Relaxed surfaces of Au2GeSeS2 (Cmc21)

Miller indices refer to the conventional cell with roughly a = 11.4 Å, b = 7.8 Å, c = 6.4 Å. A slab's termination, or an adsorbate's site, needn't be the most stable one. Unless it was free, the lattice is the bulk crystal's, which may come from another functional.

A (100) slab (8 Au, 4 Ge, 8 S and 4 Se atoms), relaxed in r2SCAN+rVV10:
24
Lattice="6.3377 0 0 0 7.9506 0 0 0 23.592" pbc="T T F"
S 4.82 1.662 7.069
S 1.651 6.288 7.069
Au 3.191 0.052 7.365
Au 0.022 7.898 7.365
Ge 5.245 2.804 8.958
Se 1.306 2.921 9.011
Se 4.474 5.029 9.011
Ge 2.076 5.147 8.958
Au 3.154 0.058 10.586
Au 6.322 7.892 10.586
S 4.791 1.665 10.839
S 1.622 6.285 10.839
S 1.622 2.31 12.753
S 4.791 5.64 12.753
Au 6.322 3.917 13.006
Au 3.154 4.034 13.006
Se 4.474 1.054 14.581
Ge 2.076 1.172 14.634
Ge 5.245 6.779 14.634
Se 1.306 6.896 14.581
Au 0.022 3.923 16.227
Au 3.191 4.028 16.227
S 1.651 2.313 16.523
S 4.82 5.638 16.523
